Relaxed structures: I-43m Li3NbO4(100) on F-43m InP(100)

1 cell of Li3NbO4(100) on 4 of InP(100), with [001] along [01-1]; the film is strained by −0.4% and −0.4% in the plane and +0.6% along its normal. The learned potential PET-MAD placed the film on the substrate, for up to three pairs of terminations. DFT then relaxed up to 6 Å on each side of the interface, with the rest of the substrate held and the rest of the film rigid, and the same atoms of each slab alone.

The interface (32 In, 60 Li, 20 Nb, 80 O and 32 P atoms), relaxed in r2SCAN+rVV10:
224
Lattice="0 8.3241 0 -8.3241 0 0 0 0 56" pbc="T T F"
In -0.001 0.005 6.565
In -4.163 4.167 6.565
P -4.161 1.784 6.77
P 0.001 2.387 6.772
P -8.323 5.946 6.77
P -4.161 6.549 6.772
In -6.242 2.08 8.325
In -2.084 2.08 8.326
In -6.247 6.242 8.326
In -2.08 6.242 8.325
P -6.236 4.16 9.814
P -2.088 4.161 9.813
P -6.25 8.323 9.813
P -2.074 8.322 9.814
In -4.162 0 11.277
In 0 0 11.277
In -4.162 4.162 11.277
In 0 4.162 11.277
P -4.162 2.081 12.748
P 0 2.081 12.748
P -4.162 6.243 12.748
P 0 6.243 12.748
In -6.243 2.081 14.22
In -2.081 2.081 14.22
In -6.243 6.243 14.22
In -2.081 6.243 14.22
P -6.243 0 15.691
P -2.081 0 15.691
P -6.243 4.162 15.691
P -2.081 4.162 15.691
In -4.162 0 17.163
In 0 0 17.163
In -4.162 4.162 17.163
In 0 4.162 17.163
P -4.162 2.081 18.634
P 0 2.081 18.634
P -4.162 6.243 18.634
P 0 6.243 18.634
In -6.243 2.081 20.106
In -2.081 2.081 20.106
In -6.243 6.243 20.106
In -2.081 6.243 20.106
P -6.243 0 21.577
P -2.081 0 21.577
P -6.243 4.162 21.577
P -2.081 4.162 21.577
In -4.162 0 23.049
In 0 0 23.049
In -4.162 4.162 23.049
In 0 4.162 23.049
P -4.146 2.071 24.526
P 0 2.096 24.502
P -0.003 6.229 24.515
P -4.153 6.252 24.53
In -6.248 2.093 25.98
In -2.055 2.096 26.009
In -6.251 6.249 25.996
In -2.066 6.223 26.02
P -6.585 0.021 27.493
P -1.795 0.001 27.533
P -5.943 4.163 27.529
P -2.359 4.15 27.558
In -4.202 0.017 27.949
In -8.309 4.152 28.069
O -4.028 8.077 30.129
Li -6.078 4.018 30.248
Li -6.305 8.211 30.245
Li -2.13 3.909 30.298
O -2.072 1.843 30.404
O -8.259 4.064 30.444
O -6.032 6.191 30.439
O -2.189 6.278 30.371
Li -8.216 1.904 30.471
Li -4.034 2.186 30.48
O -4.075 4.171 30.545
Li -7.988 6.28 30.493
O -0.023 8.2 30.484
Nb -1.882 8.292 30.521
O -6.173 1.996 30.564
Nb -4.172 6.027 30.695
Nb -6.034 1.839 32.404
Nb -0.065 4.194 32.356
O -2.059 8.223 32.401
Li -2.154 1.973 32.516
O -1.911 4.055 32.543
O -8.24 6.053 32.523
O -4.101 6.194 32.526
O -4.169 1.988 32.567
O -8.177 2.078 32.593
O -6.281 3.976 32.638
Li -3.921 4 32.597
Li -6.212 6.326 32.577
Li -8.241 8.095 32.553
O -6.181 8.313 32.589
Li -2.026 6.209 32.685
Li -4.051 8.229 32.773
O -6.287 2.087 34.548
O -8.19 3.987 34.503
Li -4.069 6.18 34.517
Li -2.041 8.21 34.464
O -8.263 0.005 34.605
Li -3.928 2.036 34.6
O -1.931 2.009 34.611
Li -2.146 4.044 34.585
O -4.191 4.062 34.621
O -6.21 6.067 34.627
Li -8.236 6.296 34.587
Li -6.231 8.079 34.602
O -2.029 6.173 34.728
O -4.078 8.223 34.737
Nb -0.071 1.868 34.769
Nb -6.055 4.206 34.765
Nb -4.237 0.047 36.594
O -8.253 2.01 36.633
O -6.2 4.063 36.633
Nb -1.892 6.026 36.594
O -4.093 1.909 36.747
O -2.036 4.164 36.747
O -0.03 6.17 36.747
O -6.099 8.227 36.747
Li -2.057 2.151 36.768
Li -4.072 3.922 36.768
Li -6.341 6.191 36.768
O -4.017 6.246 36.831
Li -8.112 8.206 36.768
O -2.111 8.152 36.831
Li -6.22 2.03 36.897
Li -8.233 4.043 36.897
Li -8.233 2.03 38.669
Li -6.22 4.043 38.669
O -2.111 6.246 38.735
O -4.018 8.152 38.735
O -2.036 1.909 38.819
Li -4.072 2.151 38.798
Li -2.057 3.922 38.798
O -4.093 4.164 38.819
Li -8.112 6.191 38.798
O -6.099 6.17 38.819
Li -6.341 8.206 38.798
O -0.03 8.227 38.819
O -6.2 2.01 38.933
O -8.253 4.063 38.933
Nb -1.892 0.047 38.973
Nb -4.237 6.026 38.973
Nb -6.054 1.864 40.799
Nb -0.075 4.209 40.799
O -4.091 6.172 40.839
O -2.038 8.225 40.839
O -6.198 0.002 40.953
O -4.192 2.008 40.953
Li -2.179 2.029 40.973
O -8.179 2.084 41.036
O -6.273 3.99 41.036
Li -3.95 4.044 40.973
O -1.937 4.065 40.953
O -8.255 6.071 40.953
Li -6.219 6.313 40.973
Li -8.234 8.084 40.973
Li -2.058 6.192 41.102
Li -4.071 8.206 41.102
O -6.273 2.083 42.941
O -8.18 3.99 42.941
Li -4.071 6.192 42.875
Li -2.058 8.206 42.875
O -8.255 0.002 43.024
Li -3.95 2.029 43.004
O -1.937 2.008 43.024
Li -2.179 4.044 43.004
O -4.192 4.065 43.024
O -6.198 6.071 43.024
Li -8.234 6.313 43.004
Li -6.219 8.084 43.004
O -2.038 6.172 43.138
O -4.091 8.225 43.138
Nb -0.075 1.864 43.178
Nb -6.054 4.209 43.178
Nb -4.237 0.047 45.004
O -8.253 2.01 45.044
O -6.2 4.063 45.044
Nb -1.892 6.026 45.004
O -4.093 1.91 45.152
Li -2.064 2.142 45.179
Li -4.064 3.929 45.177
O -2.036 4.163 45.15
Li -6.332 6.197 45.178
O -0.028 6.168 45.151
O -4.011 6.252 45.23
O -2.116 8.146 45.232
Li -8.118 8.196 45.177
O -6.1 8.228 45.151
Li -6.213 2.02 45.272
Li -8.243 4.052 45.271
Li -8.244 2.017 47.028
Li -6.207 4.052 47.023
O -2.033 1.918 47.223
Li -4.061 2.152 47.2
Li -2.068 3.921 47.201
O -4.097 4.154 47.222
Li -8.109 6.2 47.197
O -6.108 6.168 47.222
O -2.11 6.244 47.152
Li -6.343 8.195 47.199
O -4.017 8.151 47.151
O -0.019 8.227 47.221
O -6.183 1.992 47.292
O -8.267 4.081 47.292
Nb -1.883 0.054 47.385
Nb -4.244 6.017 47.387
Nb -6.116 1.925 49.143
Nb -0.009 4.145 49.142
O -4.099 6.161 49.231
O -2.03 8.229 49.229
O -6.229 0.057 49.424
O -4.247 2.037 49.422
Li -2.15 2.051 49.388
Li -3.979 4.022 49.393
O -1.878 4.034 49.42
O -8.222 6.013 49.425
Li -2.013 6.147 49.368
Li -6.24 6.292 49.394
Li -8.213 8.105 49.392
Li -4.113 8.25 49.373
O -8.133 2.127 49.478
O -6.319 3.938 49.49

The strained slab of I-43m Li3NbO4(100) alone (60 Li, 20 Nb and 80 O atoms), relaxed in r2SCAN+rVV10:
160
Lattice="0 8.3241 0 -8.3241 0 0 0 0 33.6" pbc="T T F"
O -2.158 6.299 7.171
O -3.961 8.103 7.177
O -2.062 1.853 7.255
Li -8.274 1.984 7.292
Li -4.046 2.128 7.277
Li -2.069 3.952 7.274
Li -6.166 4.091 7.292
O -4.054 4.224 7.256
Li -8.129 6.213 7.275
O -6.035 6.205 7.255
Li -6.306 8.19 7.277
O -0.082 8.196 7.256
O -6.189 2.007 7.444
O -8.253 4.071 7.443
Nb -4.166 6.093 7.535
Nb -1.95 8.308 7.534
Nb -6.044 1.862 9.287
Nb -0.073 4.216 9.286
O -4.097 6.161 9.384
O -2.019 8.239 9.383
O -4.179 2.007 9.455
Li -2.171 2.04 9.473
O -8.177 2.084 9.524
O -6.265 3.995 9.524
Li -3.945 4.037 9.472
O -1.938 4.072 9.454
O -8.253 6.08 9.455
Li -6.221 6.313 9.472
Li -8.219 8.087 9.472
O -6.188 8.322 9.455
Li -2.039 6.18 9.654
Li -4.079 8.221 9.651
O -6.271 2.089 11.447
O -8.171 3.99 11.446
Li -4.079 6.181 11.412
Li -2.039 8.22 11.412
O -8.247 0.008 11.528
Li -3.948 2.039 11.504
O -1.928 2.014 11.528
Li -2.17 4.04 11.504
O -4.19 4.064 11.529
O -6.196 6.07 11.528
Li -8.222 6.311 11.504
Li -6.221 8.091 11.504
O -2.036 6.178 11.643
O -4.083 8.225 11.643
Nb -0.064 1.873 11.68
Nb -6.054 4.206 11.68
Nb -4.232 0.05 13.506
O -8.248 2.013 13.545
O -6.196 4.066 13.545
Nb -1.887 6.029 13.506
O -4.088 1.912 13.659
Li -2.052 2.154 13.68
Li -4.067 3.925 13.68
O -2.032 4.167 13.659
Li -6.336 6.194 13.68
O -4.013 6.249 13.743
O -0.025 6.174 13.659
Li -8.107 8.209 13.68
O -6.094 8.23 13.659
O -2.107 8.155 13.743
Li -6.215 2.033 13.809
Li -8.229 4.047 13.809
Li -8.229 2.033 15.582
Li -6.215 4.047 15.581
O -2.107 6.249 15.647
O -4.013 8.155 15.648
O -2.032 1.912 15.731
Li -4.067 2.154 15.71
Li -2.052 3.925 15.71
O -4.088 4.167 15.731
Li -8.107 6.194 15.71
O -6.094 6.174 15.731
Li -6.336 8.209 15.71
O -0.025 8.23 15.731
O -6.196 2.014 15.845
O -8.248 4.066 15.845
Nb -1.887 0.05 15.885
Nb -4.232 6.029 15.885
Nb -6.049 1.867 17.711
Nb -0.07 4.213 17.711
O -4.086 6.175 17.751
O -2.033 8.228 17.751
O -6.194 0.005 17.865
O -4.187 2.012 17.865
Li -2.174 2.032 17.885
O -8.175 2.087 17.948
O -6.269 3.993 17.949
Li -3.945 4.047 17.885
O -1.932 4.068 17.865
O -8.25 6.074 17.865
Li -6.215 6.316 17.885
Li -8.229 8.087 17.885
Li -2.053 6.195 18.014
Li -4.067 8.209 18.014
Li -4.067 6.195 19.787
Li -2.053 8.209 19.787
O -8.25 0.005 19.936
Li -3.945 2.032 19.916
O -1.932 2.012 19.936
O -6.269 2.087 19.853
O -8.175 3.993 19.853
Li -2.174 4.047 19.916
O -4.187 4.068 19.936
O -6.194 6.074 19.936
Li -8.229 6.316 19.916
Li -6.215 8.088 19.916
Nb -0.07 1.867 20.09
Nb -6.049 4.213 20.09
O -2.034 6.176 20.05
O -4.086 8.228 20.05
Nb -4.232 0.05 21.916
Nb -1.887 6.029 21.916
O -8.248 2.013 21.956
O -6.196 4.066 21.956
O -4.088 1.914 22.064
Li -2.059 2.145 22.091
Li -4.06 3.932 22.089
O -2.031 4.166 22.062
Li -6.328 6.201 22.09
O -0.023 6.171 22.063
O -4.006 6.255 22.142
O -2.112 8.149 22.145
Li -8.114 8.2 22.089
O -6.096 8.231 22.063
Li -6.208 2.023 22.184
Li -8.238 4.055 22.183
Li -8.239 2.021 23.941
Li -6.203 4.055 23.936
O -2.029 1.921 24.135
Li -4.057 2.155 24.112
Li -2.064 3.925 24.113
O -4.092 4.157 24.134
Li -8.105 6.204 24.109
O -6.103 6.171 24.134
O -2.106 6.247 24.064
Li -6.338 8.198 24.111
O -4.012 8.154 24.063
O -0.015 8.23 24.133
O -6.179 1.996 24.204
O -8.263 4.084 24.204
Nb -1.878 0.057 24.297
Nb -4.239 6.021 24.299
Nb -6.112 1.929 26.055
Nb -0.004 4.148 26.054
O -4.094 6.164 26.143
O -2.026 8.232 26.141
O -6.224 0.06 26.336
O -4.243 2.04 26.334
Li -2.145 2.054 26.3
Li -3.975 4.025 26.305
O -1.873 4.038 26.332
O -8.217 6.016 26.338
Li -2.008 6.15 26.28
Li -6.235 6.295 26.306
Li -8.208 8.108 26.304
Li -4.109 8.253 26.285
O -8.128 2.131 26.39
O -6.314 3.941 26.402

The interface (32 In, 60 Li, 20 Nb, 80 O and 32 P atoms), relaxed in r2SCAN+rVV10:
224
Lattice="0 8.3241 0 -8.3241 0 0 0 0 57.6" pbc="T T F"
P -4.158 2.026 6.551
P -8.32 6.188 6.551
In -5.768 2.087 8.374
In -2.56 2.091 8.384
In -1.606 6.25 8.374
In -6.722 6.253 8.384
P -6.248 0.008 9.785
P -2.081 0.005 9.782
P -6.243 4.167 9.782
P -2.086 4.17 9.785
In -0.003 0.025 11.281
In -0.002 4.137 11.276
In -4.165 4.187 11.281
In -4.164 8.3 11.276
P -4.162 2.081 12.745
P 0 2.081 12.745
P -4.162 6.243 12.745
P 0 6.243 12.745
In -6.243 2.081 14.216
In -2.081 2.081 14.216
In -6.243 6.243 14.216
In -2.081 6.243 14.216
P -6.243 0 15.688
P -2.081 0 15.688
P -6.243 4.162 15.688
P -2.081 4.162 15.688
In -4.162 0 17.159
In 0 0 17.159
In -4.162 4.162 17.159
In 0 4.162 17.159
P -4.162 2.081 18.631
P 0 2.081 18.631
P -4.162 6.243 18.631
P 0 6.243 18.631
In -6.243 2.081 20.102
In -2.081 2.081 20.102
In -6.243 6.243 20.102
In -2.081 6.243 20.102
P -6.243 0 21.574
P -2.081 0 21.574
P -6.243 4.162 21.574
P -2.081 4.162 21.574
In -4.162 0 23.045
In 0 0 23.045
In -4.162 4.162 23.045
In 0 4.162 23.045
P -4.162 2.081 24.517
P 0 2.081 24.517
P -4.162 6.243 24.517
P 0 6.243 24.517
In -6.267 2.083 25.995
In -2.053 2.065 25.993
In -6.224 6.247 25.997
In -2.105 6.238 25.995
P -6.255 0.006 27.487
P -2.061 4.148 27.466
P -6.272 4.163 27.49
P -2.094 8.315 27.476
In -4.17 0.369 28.943
In -4.154 3.86 28.901
In -0.027 4.567 28.989
In -0.025 7.984 28.956
P -4.496 6.247 30.22
P -7.864 2.102 30.285
Li -1.952 2.229 31.699
Li -5.935 2.384 31.841
O -3.932 6.316 31.843
Li -1.833 6.313 31.917
O -2.06 0.033 31.961
O -8.184 2.108 32.035
Li -8.211 4.273 32.047
O -5.866 8.216 32.016
Li -0.122 8.278 32.031
O -3.996 2.097 32.126
Li -4.033 4.117 32.078
O -6.076 4.343 32.068
Nb -6.264 6.216 32.134
O -8.116 6.334 32.125
Nb -3.911 0.256 32.22
O -1.9 4.191 32.172
Nb -8.03 1.998 34.021
Nb -2.053 4.351 34.015
O -6.003 6.303 34.027
O -3.958 0.022 34.071
O -8.188 0.146 34.123
O -6.179 2.134 34.146
Li -5.934 4.239 34.124
Li -4.162 2.198 34.196
O -8.239 4.112 34.211
O -3.914 4.205 34.181
O -1.912 6.205 34.188
Li -8.182 6.444 34.167
Li -1.907 8.206 34.163
Li -6.024 8.308 34.232
O -1.817 2.217 34.262
Li -4.043 6.312 34.353
Li -6.032 6.325 36.039
Li -4.025 0.009 36.086
O -8.205 2.191 36.096
O -1.879 0.13 36.233
Li -5.935 2.145 36.192
O -3.905 2.13 36.232
O -1.794 4.104 36.161
O -6.159 4.185 36.22
Li -4.167 4.171 36.205
O -8.15 6.199 36.215
Li -1.869 6.451 36.204
Li -8.171 8.22 36.201
O -6.054 0.027 36.334
O -4 6.301 36.342
Nb -2.049 1.988 36.372
Nb -8.014 4.343 36.376
Nb -6.193 0.171 38.201
O -1.885 2.134 38.241
O -8.156 4.187 38.241
Nb -3.848 6.15 38.201
O -8.055 0.027 38.355
Li -1.744 0.006 38.375
O -6.049 2.033 38.355
Li -4.013 2.275 38.375
Li -6.028 4.046 38.375
O -3.992 4.288 38.355
Li -8.297 6.315 38.375
O -1.986 6.295 38.355
O -5.973 6.37 38.438
O -4.067 8.276 38.438
Li -8.176 2.154 38.504
Li -1.865 4.168 38.504
Li -1.865 2.154 40.277
Li -8.176 4.168 40.276
O -4.067 6.37 40.343
O -5.974 8.276 40.343
Li -8.297 0.006 40.406
O -1.986 0.027 40.426
O -3.992 2.033 40.426
Li -6.028 2.275 40.406
Li -4.013 4.046 40.406
O -6.049 4.288 40.426
O -8.055 6.295 40.426
Li -1.744 6.315 40.406
O -8.156 2.134 40.54
O -1.885 4.187 40.54
Nb -3.848 0.171 40.58
Nb -6.193 6.15 40.58
O -3.994 0.025 42.446
Nb -8.01 1.988 42.406
Nb -2.031 4.333 42.406
O -6.047 6.296 42.446
O -8.154 0.126 42.56
O -6.148 2.132 42.56
Li -4.135 2.153 42.581
O -1.811 2.208 42.644
O -8.229 4.114 42.644
Li -5.906 4.168 42.581
O -3.893 4.189 42.56
O -1.887 6.195 42.56
Li -8.175 6.437 42.581
Li -1.866 8.208 42.581
Li -6.027 0.006 42.709
Li -4.014 6.316 42.709
Li -4.014 0.006 44.482
O -8.229 2.208 44.548
O -1.812 4.114 44.548
Li -6.027 6.316 44.482
O -1.887 0.126 44.631
O -3.893 2.132 44.631
Li -5.906 2.153 44.611
O -6.148 4.189 44.632
Li -4.135 4.168 44.611
O -8.154 6.195 44.632
Li -1.866 6.437 44.611
Li -8.175 8.208 44.611
O -6.047 0.025 44.746
O -3.994 6.296 44.746
Nb -2.031 1.988 44.785
Nb -8.01 4.333 44.785
Nb -6.193 0.171 46.611
Nb -3.848 6.15 46.611
O -1.885 2.134 46.651
O -8.156 4.187 46.651
O -8.057 0.028 46.758
O -6.049 2.034 46.759
Li -4.02 2.266 46.787
Li -6.021 4.053 46.784
O -3.992 4.287 46.758
Li -8.288 6.322 46.785
O -1.984 6.292 46.758
O -5.967 6.376 46.837
O -4.072 8.27 46.84
Li -1.75 8.32 46.784
Li -8.169 2.144 46.879
Li -1.875 4.176 46.879
Li -1.876 2.142 48.636
Li -8.163 4.176 48.631
O -1.976 0.027 48.828
O -3.99 2.042 48.83
Li -6.017 2.276 48.807
Li -4.024 4.046 48.809
O -6.053 4.278 48.829
O -8.064 6.292 48.829
Li -1.741 6.324 48.804
O -4.067 6.368 48.759
Li -8.299 8.319 48.806
O -5.973 8.275 48.758
O -8.139 2.116 48.9
O -1.899 4.205 48.899
Nb -3.839 0.178 48.992
Nb -6.2 6.141 48.994
Nb -1.965 4.269 50.749
O -3.986 0.029 50.837
Nb -8.072 2.049 50.75
O -6.055 6.285 50.838
Li -6.069 0.05 50.98
O -8.185 0.181 51.031
O -6.204 2.161 51.029
Li -4.106 2.175 50.995
Li -5.935 4.146 51
O -3.834 4.159 51.027
O -1.854 6.137 51.033
Li -3.969 6.271 50.975
Li -8.196 6.416 51.001
Li -1.845 8.229 50.999
O -1.765 2.252 51.086
O -8.275 4.062 51.097
